Relaxed surfaces of BaRu2Al9 (P6/mmm)

Miller indices refer to the conventional cell with roughly a = 8.3 Å, c = 4.0 Å. A slab's termination, or an adsorbate's site, needn't be the most stable one. Unless it was free, the lattice is the bulk crystal's, which may come from another functional.

A (10-10) slab (36 Al, 4 Ba and 8 Ru atoms), relaxed in r2SCAN:
48
Lattice="4.0171 0 0 0 16.3266 0 0 0 29.9392" pbc="T T F"
Al 0 3.364 7.803
Ba 0 16.318 8.413
Al 2.009 2.614 9.561
Al 2.009 5.56 9.612
Al 2.009 10.85 9.586
Al 2.009 13.636 9.573
Ru 0 4.106 10.098
Ru 0 12.296 10.164
Al 2.009 8.183 10.86
Al 2.009 0.063 11.069
Al 0 6.192 11.349
Al 0 10.207 11.346
Al 0 14.247 11.53
Al 0 2.202 11.594
Al 2.009 4.155 11.995
Al 2.009 12.255 11.992
Ru 0 0.046 12.603
Ru 0 8.195 12.609
Al 2.009 6.748 13.391
Al 2.009 9.641 13.377
Al 2.009 1.515 13.506
Al 2.009 14.877 13.487
Al 0 0.004 14.97
Ba 0 4.224 14.97
Al 0 8.198 14.97
Ba 0 12.171 14.97
Al 2.009 1.515 16.433
Al 2.009 6.748 16.548
Al 2.009 14.877 16.452
Al 2.009 9.641 16.562
Ru 0 0.046 17.336
Ru 0 8.195 17.33
Al 2.009 4.155 17.945
Al 2.009 12.255 17.947
Al 0 2.202 18.346
Al 0 14.247 18.409
Al 0 6.192 18.59
Al 0 10.207 18.593
Al 2.009 0.063 18.87
Al 2.009 8.183 19.079
Ru 0 4.106 19.841
Ru 0 12.296 19.775
Al 2.009 5.56 20.327
Al 2.009 2.614 20.378
Al 2.009 10.85 20.353
Al 2.009 13.636 20.366
Ba 0 16.318 21.526
Al 0 3.364 22.136

A (10-10) slab (18 Al, 2 Ba and 4 Ru atoms), relaxed in r2SCAN with the first 10 atoms held:
24
Lattice="4.0171 0 0 0 8.1633 0 0 0 28.4236" pbc="T T F"
Al 2.009 1.456 11.938
Al 2.009 6.707 11.938
Al 0 0 13.454
Ba 0 4.082 13.454
Al 2.009 1.456 14.97
Al 2.009 6.707 14.97
Ru 0 0 15.811
Al 2.009 4.082 16.485
Al 0 2.041 16.989
Al 0 6.122 16.989
Al 2.009 2.671 8.12
Al 2.009 5.492 8.12
Ru 0 4.082 8.66
Al 2.009 0 9.447
Al 0 2.029 9.887
Al 0 6.134 9.887
Al 2.009 4.082 10.502
Ru 0 0 11.114
Al 2.009 0 17.432
Ru 0 4.082 18.249
Al 2.009 2.641 18.943
Al 2.009 5.522 18.943
Ba 0 0 20.171
Al 0 4.082 20.678

A (11-20) slab (27 Al, 3 Ba and 6 Ru atoms), relaxed in r2SCAN:
36
Lattice="4.0171 0 0 0 14.1392 0 0 0 28.0449" pbc="T T F"
Al 0 9.923 8.283
Al 2.009 1.551 8.682
Al 2.009 12.719 8.723
Ru 0 11.779 9.833
Al 0 0.062 9.888
Ru 0 2.452 9.89
Al 2.009 3.948 10.072
Al 2.009 10.138 10.112
Ba 0 7.017 10.248
Al 2.009 1.51 11.452
Al 2.009 12.731 11.452
Al 0 3.503 12.014
Al 0 10.766 12.016
Al 2.009 5.558 12.609
Al 2.009 8.676 12.586
Ba 0 0.079 14.022
Al 2.009 3.036 14.022
Ru 0 4.756 14.022
Al 0 7.121 14.022
Ru 0 9.491 14.022
Al 2.009 11.191 14.022
Al 2.009 5.558 15.436
Al 2.009 8.676 15.459
Al 0 3.503 16.031
Al 0 10.766 16.029
Al 2.009 1.51 16.592
Al 2.009 12.731 16.593
Ba 0 7.017 17.797
Al 2.009 10.138 17.933
Al 2.009 3.948 17.973
Al 0 0.062 18.157
Ru 0 2.452 18.155
Ru 0 11.779 18.211
Al 2.009 12.719 19.322
Al 2.009 1.551 19.363
Al 0 9.923 19.762

A (20-21) slab (36 Al, 4 Ba and 8 Ru atoms), relaxed in r2SCAN:
48
Lattice="8.1633 0 0 4.0816 10.7017 0 0 0 25.6587" pbc="T T F"
Al 8.163 9.838 8.138
Ru 4.082 1.623 8.243
Al 1.892 0.682 8.594
Al 6.271 0.682 8.594
Al 2.407 3.328 8.829
Al 5.756 3.328 8.829
Al 4.082 6.397 8.892
Ba 8.163 5.947 9.039
Al 5.529 8.661 9.061
Al 10.798 8.661 9.061
Al 8.163 2.492 9.764
Ru 4.082 10.597 9.782
Ru 4.082 4.436 10.339
Al 4.082 1.74 10.652
Al 2.661 6.52 11.323
Al 5.502 6.52 11.323
Al 2.081 3.732 11.545
Al 6.083 3.732 11.545
Al 4.082 9.024 11.529
Ba 8.163 9.034 11.591
Al 1.458 0.884 11.658
Al 6.705 0.884 11.658
Ru 8.163 2.947 12.36
Al 8.163 5.517 12.53
Al 4.082 4.891 13.129
Ru 4.082 7.462 13.298
Al 5.54 9.524 14
Al 10.787 9.524 14
Ba 4.082 1.374 14.068
Al 8.163 1.385 14.13
Al 6.162 6.676 14.114
Al 10.164 6.676 14.114
Al 6.743 3.889 14.336
Al 9.584 3.889 14.336
Al 8.163 8.669 15.007
Ru 8.163 5.972 15.319
Al 4.082 7.916 15.894
Ru 4.082 10.513 15.876
Al 1.447 1.748 16.598
Al 6.716 1.748 16.598
Ba 4.082 4.462 16.619
Al 8.163 4.011 16.766
Al 6.489 7.08 16.83
Al 9.837 7.08 16.83
Al 5.974 9.727 17.065
Al 10.353 9.727 17.065
Ru 8.163 8.785 17.415
Al 4.082 0.57 17.521

A (21-30) slab (36 Al, 4 Ba and 8 Ru atoms), relaxed in r2SCAN with the first 18 atoms held:
48
Lattice="4.0171 0 0 0 21.598 0 0 0 27.2495" pbc="T T F"
Al 2.009 4.737 11.526
Ru 0 3.085 11.843
Al 0 0.771 12.289
Al 0 11.57 12.289
Ru 0 20.055 12.734
Al 2.009 18.404 13.052
Al 2.009 9.698 13.244
Al 2.009 2.535 13.433
Al 0 4.628 13.625
Ba 0 15.427 13.625
Al 2.009 6.721 13.817
Al 2.009 21.156 14.005
Al 2.009 12.451 14.198
Ru 0 10.799 14.515
Al 0 8.485 14.961
Al 0 19.284 14.961
Ru 0 6.171 15.406
Al 2.009 4.519 15.724
Al 2.009 15.889 8.103
Al 0 10.215 8.748
Al 2.009 13.023 8.702
Ba 0 21.563 8.742
Al 2.009 18.534 8.985
Ru 0 17.036 9.1
Al 0 3.888 9.542
Al 0 14.686 9.599
Ru 0 12.294 9.972
Al 2.009 10.705 10.518
Al 2.009 2.007 10.648
Al 2.009 16.403 10.819
Al 0 18.438 11.005
Ba 0 7.595 11.074
Al 2.009 20.581 11.23
Al 2.009 13.48 11.389
Al 2.009 17.384 15.855
Ba 0 1.463 16.089
Al 2.009 10.222 16.12
Al 2.009 7.348 16.444
Al 0 12.285 16.352
Al 2.009 14.476 16.406
Al 2.009 20.033 16.781
Ru 0 18.598 17.234
Al 0 4.798 17.443
Al 0 16.234 17.646
Ru 0 13.892 18.122
Al 2.009 12.352 18.205
Al 2.009 17.925 18.565
Al 2.009 14.98 19.11

A (30-31) slab (54 Al, 6 Ba and 12 Ru atoms), relaxed in r2SCAN with the first 28 atoms held:
72
Lattice="8.1633 0 0 4.0816 13.9718 0 0 0 27.9956" pbc="T T F"
Ru 8.163 1.08 11.965
Ru 4.082 5.737 11.965
Al 4.082 10.395 11.965
Ba 8.163 10.395 11.965
Al 2.625 7.895 12.256
Al 5.538 7.895 12.256
Al 4.082 3.154 12.4
Al 2.041 5.141 12.982
Al 6.122 5.141 12.982
Al 8.163 7.128 13.563
Al 1.456 2.387 13.707
Al 6.707 2.387 13.707
Ru 8.163 4.545 13.998
Ru 4.082 9.202 13.998
Al 4.082 13.859 13.998
Ba 8.163 13.859 13.998
Al 5.538 11.36 14.289
Al 10.788 11.36 14.289
Al 4.082 6.619 14.432
Al 6.122 8.606 15.014
Al 10.204 8.606 15.014
Al 8.163 10.593 15.596
Al 6.707 5.852 15.739
Al 9.62 5.852 15.739
Ba 4.082 3.353 16.03
Al 8.163 3.353 16.03
Ru 8.163 8.01 16.03
Ru 4.082 12.667 16.03
Ru 8.163 12.772 8.002
Ba 8.163 3.121 8.28
Al 2.611 0.76 8.413
Al 5.551 0.761 8.411
Al 4.082 4.681 8.412
Al 8.163 10.35 8.508
Al 6.002 12.052 8.679
Al 10.325 12.053 8.679
Al 8.164 0.081 9.507
Ru 4.082 2.413 9.7
Al 5.507 9.438 9.664
Al 10.819 9.438 9.665
Al 4.081 7.027 9.785
Ru 4.082 11.522 9.947
Ba 8.163 6.896 10.094
Al 2.503 4.359 10.427
Al 5.66 4.359 10.426
Al 8.163 13.537 10.401
Al 2.13 1.63 10.992
Al 6.033 1.629 10.992
Al 8.164 3.64 11.583
Al 5.532 12.888 11.648
Al 10.796 12.888 11.648
Al 1.462 0.85 16.318
Al 6.7 0.851 16.318
Al 4.081 10.132 16.493
Al 6.17 12.074 16.973
Al 10.156 12.075 16.973
Al 4.083 0.126 17.493
Al 6.8 9.504 17.68
Al 9.528 9.504 17.678
Ba 4.082 6.927 17.932
Ru 8.163 2.142 18.014
Al 8.163 6.519 18.029
Ru 8.163 11.606 18.261
Al 1.429 4.195 18.387
Al 6.733 4.195 18.387
Al 4.082 13.529 18.479
Al 1.906 1.538 19.298
Al 6.258 1.538 19.298
Al 4.083 3.134 19.568
Al 6.447 12.826 19.565
Al 9.88 12.826 19.564
Ru 4.082 0.65 19.851
